Relaxed crystal structures

PtTiF4 (P4/nmm), relaxed in r2SCAN+U:
{"group": "P4/nmm", "origin": 2, "cell": {"a": 3.786, "c": 13.462}, "sites": [["Pt", "2a", 0.75, 0.25, 0], ["Ti", "2c", 0.25, 0.25, 0.3507], ["F", "2c", 0.25, 0.25, 0.2176], ["F", "2c", 0.25, 0.25, 0.4835], ["F", "4f", 0.75, 0.25, 0.3487]]}

PtTiF4 (Cmcm), relaxed in r2SCAN+U:
{"group": "Cmcm", "cell": {"a": 3.883, "b": 125.716, "c": 3.883}, "sites": [["Pt", "4c", 0, 0.0079, 0.25], ["Pt", "4c", 0.5, 0.0082, 0.75], ["Pt", "4c", 0, 0.0239, 0.75], ["Pt", "4c", 0.5, 0.024, 0.25], ["Pt", "4c", 0, 0.0403, 0.25], ["Pt", "4c", 0.5, 0.0391, 0.75], ["Ti", "4c", 0, 0.0734, 0.25], ["Ti", "4c", 0.5, 0.1052, 0.75], ["Ti", "4c", 0, 0.1374, 0.25], ["Ti", "4c", 0.5, 0.1695, 0.75], ["Ti", "4c", 0, 0.2017, 0.25], ["Ti", "4c", 0.5, 0.2339, 0.75], ["F", "4c", 0, 0.0585, 0.25], ["F", "4c", 0, 0.0874, 0.25], ["F", "4c", 0.5, 0.0727, 0.25], ["F", "4c", 0, 0.0727, 0.75], ["F", "4c", 0.5, 0.091, 0.75], ["F", "4c", 0.5, 0.1194, 0.75], ["F", "4c", 0.5, 0.1051, 0.25], ["F", "4c", 0, 0.1051, 0.75], ["F", "4c", 0, 0.1232, 0.25], ["F", "4c", 0, 0.1515, 0.25], ["F", "4c", 0.5, 0.1374, 0.25], ["F", "4c", 0, 0.1374, 0.75], ["F", "4c", 0.5, 0.1554, 0.75], ["F", "4c", 0.5, 0.1837, 0.75], ["F", "4c", 0.5, 0.1695, 0.25], ["F", "4c", 0, 0.1695, 0.75], ["F", "4c", 0, 0.1876, 0.25], ["F", "4c", 0, 0.2159, 0.25], ["F", "4c", 0.5, 0.2017, 0.25], ["F", "4c", 0, 0.2017, 0.75], ["F", "4c", 0.5, 0.2197, 0.75], ["F", "4c", 0.5, 0.2481, 0.75], ["F", "4c", 0.5, 0.2339, 0.25], ["F", "4c", 0, 0.2339, 0.75]]}

PtTiF4 (P21/m), relaxed in r2SCAN+U:
{"group": "P2_1/m", "cell": {"a": 5.483, "b": 3.9, "c": 51.716, "beta": 90.41}, "sites": [["Pt", "2e", 0.126, 0.25, 0.0141], ["Pt", "2e", 0.6259, 0.25, 0.0142], ["Pt", "2e", 0.3777, 0.75, 0.0412], ["Pt", "2e", 0.8777, 0.75, 0.0412], ["Pt", "2e", 0.1292, 0.25, 0.0654], ["Pt", "2e", 0.6293, 0.25, 0.0655], ["Ti", "2e", 0.3851, 0.25, 0.1338], ["Ti", "2e", 0.8898, 0.25, 0.1893], ["Ti", "2e", 0.6208, 0.75, 0.2683], ["Ti", "2e", 0.1253, 0.75, 0.3246], ["Ti", "2e", 0.8594, 0.25, 0.404], ["Ti", "2e", 0.3631, 0.25, 0.4603], ["F", "2e", 0.1439, 0.25, 0.1088], ["F", "2e", 0.6249, 0.25, 0.1077], ["F", "2e", 0.3901, 0.75, 0.1355], ["F", "2e", 0.1267, 0.25, 0.1608], ["F", "2e", 0.6413, 0.25, 0.1602], ["F", "2e", 0.8855, 0.75, 0.1856], ["F", "2e", 0.6442, 0.25, 0.2108], ["F", "2e", 0.128, 0.25, 0.2115], ["F", "2e", 0.3798, 0.75, 0.2463], ["F", "2e", 0.8583, 0.75, 0.2459], ["F", "2e", 0.6222, 0.25, 0.2722], ["F", "2e", 0.3747, 0.75, 0.2966], ["F", "2e", 0.8747, 0.75, 0.2963], ["F", "2e", 0.1243, 0.25, 0.3207], ["F", "2e", 0.8851, 0.75, 0.3466], ["F", "2e", 0.3634, 0.75, 0.3469], ["F", "2e", 0.6194, 0.25, 0.3819], ["F", "2e", 0.0976, 0.25, 0.3817], ["F", "2e", 0.8614, 0.75, 0.4079], ["F", "2e", 0.6146, 0.25, 0.4323], ["F", "2e", 0.1146, 0.25, 0.432], ["F", "2e", 0.3647, 0.75, 0.4564], ["F", "2e", 0.126, 0.25, 0.4824], ["F", "2e", 0.6044, 0.25, 0.4826]]}

PtTiF4 (P-1), relaxed in r2SCAN+U:
{"group": "P-1", "cell": {"a": 4.806, "b": 4.787, "c": 47.151, "alpha": 90.39, "beta": 91.96, "gamma": 120.13}, "sites": [["Pt", "2i", 0.9284, -0.159, 0.0242], ["Pt", "2i", 0.2617, 0.5076, 0.0242], ["Pt", "2i", 0.595, 0.1743, 0.0242], ["Pt", "2i", 0.4523, -0.1442, 0.074], ["Pt", "2i", 0.7863, 0.5235, 0.074], ["Pt", "2i", 0.1184, 0.1896, 0.074], ["Ti", "2i", 0.4902, 0.2156, 0.1506], ["Ti", "2i", 0.8524, -0.0986, 0.2048], ["Ti", "2i", 0.2156, 0.5879, 0.2594], ["Ti", "2i", 0.5894, 0.2817, 0.3462], ["Ti", "2i", 0.9511, -0.0329, 0.4014], ["Ti", "2i", 0.3127, 0.6525, 0.4566], ["F", "2i", 0.476, -0.1135, 0.1319], ["F", "2i", 0.8057, 0.5284, 0.1321], ["F", "2i", 0.1651, 0.2167, 0.1319], ["F", "2i", 0.5446, 0.5566, 0.18], ["F", "2i", 0.1768, -0.0658, 0.18], ["F", "2i", 0.797, 0.1874, 0.18], ["F", "2i", 0.1621, 0.2485, 0.2274], ["F", "2i", 0.5232, 0.8679, 0.2274], ["F", "2i", 0.9063, 0.6118, 0.2275], ["F", "2i", 0.2295, -0.076, 0.2753], ["F", "2i", 0.8913, 0.2671, 0.2751], ["F", "2i", 0.5465, 0.5855, 0.2753], ["F", "2i", 0.5733, -0.0558, 0.3304], ["F", "2i", 0.9132, 0.6006, 0.3303], ["F", "2i", 0.2589, 0.2843, 0.3303], ["F", "2i", 0.6467, 0.6217, 0.3782], ["F", "2i", 0.276, 0.0033, 0.3782], ["F", "2i", 0.8952, 0.2523, 0.3781], ["F", "2i", 0.2554, 0.3125, 0.4246], ["F", "2i", 0.6261, 0.9308, 0.4246], ["F", "2i", 0.0069, 0.6819, 0.4247], ["F", "2i", 0.3288, -0.01, 0.4724], ["F", "2i", 0.9889, 0.3335, 0.4725], ["F", "2i", 0.6433, 0.6499, 0.4725]]}

PtTiF4 (Pmma), relaxed in r2SCAN+U:
{"group": "Pmma", "cell": {"a": 5.266, "b": 3.911, "c": 9.723}, "sites": [["Pt", "2c", 0, 0, 0.5], ["Ti", "2e", 0.25, 0, 0.1493], ["F", "2a", 0, 0, 0], ["F", "2f", 0.25, 0.5, 0.1431], ["F", "4i", 0.4991, 0, 0.2934]]}

PtTiF4 (P-1), relaxed in r2SCAN+U:
{"group": "P-1", "cell": {"a": 4.844, "b": 4.803, "c": 46.207, "alpha": 90.39, "beta": 91.95, "gamma": 120.28}, "sites": [["Pt", "2i", 0.9275, -0.1604, 0.0248], ["Pt", "2i", 0.2619, 0.5078, 0.025], ["Pt", "2i", 0.5961, 0.1756, 0.0246], ["Pt", "2i", 0.4501, -0.1465, 0.0752], ["Pt", "2i", 0.7858, 0.5236, 0.0751], ["Pt", "2i", 0.1221, 0.1932, 0.0752], ["Ti", "2i", 0.4863, 0.2115, 0.1481], ["Ti", "2i", 0.8467, -0.1022, 0.2037], ["Ti", "2i", 0.2293, 0.5948, 0.2914], ["Ti", "2i", 0.5882, 0.283, 0.3472], ["Ti", "2i", 0.9488, -0.033, 0.4017], ["Ti", "2i", 0.306, 0.6448, 0.4559], ["F", "2i", 0.4687, -0.1105, 0.1238], ["F", "2i", 0.7892, 0.5135, 0.124], ["F", "2i", 0.1672, 0.2084, 0.1239], ["F", "2i", 0.5401, 0.5569, 0.1721], ["F", "2i", 0.1616, -0.0754, 0.1722], ["F", "2i", 0.7926, 0.179, 0.172], ["F", "2i", 0.1747, 0.2329, 0.2207], ["F", "2i", 0.5295, 0.8947, 0.2209], ["F", "2i", 0.8632, 0.5831, 0.2208], ["F", "2i", 0.2137, -0.0848, 0.276], ["F", "2i", 0.8937, 0.2543, 0.2766], ["F", "2i", 0.5514, 0.5948, 0.2762], ["F", "2i", 0.5274, -0.0709, 0.3248], ["F", "2i", 0.9138, 0.57, 0.3246], ["F", "2i", 0.2765, 0.3129, 0.3248], ["F", "2i", 0.6372, 0.6135, 0.3733], ["F", "2i", 0.2633, -0.0052, 0.3729], ["F", "2i", 0.8871, 0.2458, 0.3723], ["F", "2i", 0.2782, 0.3236, 0.4238], ["F", "2i", 0.6234, 0.9453, 0.4227], ["F", "2i", 0.0102, 0.6637, 0.4231], ["F", "2i", 0.3266, -0.0139, 0.4716], ["F", "2i", 0.99, 0.3287, 0.4729], ["F", "2i", 0.645, 0.6549, 0.4712]]}

PtTiF4 (P21/c), relaxed in r2SCAN+U:
{"group": "P2_1/c", "cell": {"a": 37.346, "b": 5.455, "c": 4.754, "beta": 92.35}, "sites": [["Pt", "4e", 0.0001, 0.125, 0.2499], ["Pt", "4e", 0.0689, 0.6252, 0.2736], ["Pt", "4e", 0.069, 0.1251, 0.2736], ["Ti", "4e", 0.1766, 0.5585, 0.6447], ["Ti", "4e", 0.3058, 0.0583, 0.0266], ["Ti", "4e", 0.4351, 0.5583, 0.0595], ["F", "4e", 0.144, 0.1326, 0.2906], ["F", "4e", 0.1489, 0.6457, 0.3164], ["F", "4e", 0.2029, 0.648, 0.978], ["F", "4e", 0.2074, 0.1399, 0.9974], ["F", "4e", 0.2745, 0.6354, 0.6736], ["F", "4e", 0.2791, 0.146, 0.6974], ["F", "4e", 0.3327, 0.1465, 0.3555], ["F", "4e", 0.3371, 0.6368, 0.3813], ["F", "4e", 0.4038, 0.1366, 0.7048], ["F", "4e", 0.4082, 0.6464, 0.7306], ["F", "4e", 0.4619, 0.6462, 0.3885], ["F", "4e", 0.4664, 0.1357, 0.4125]]}
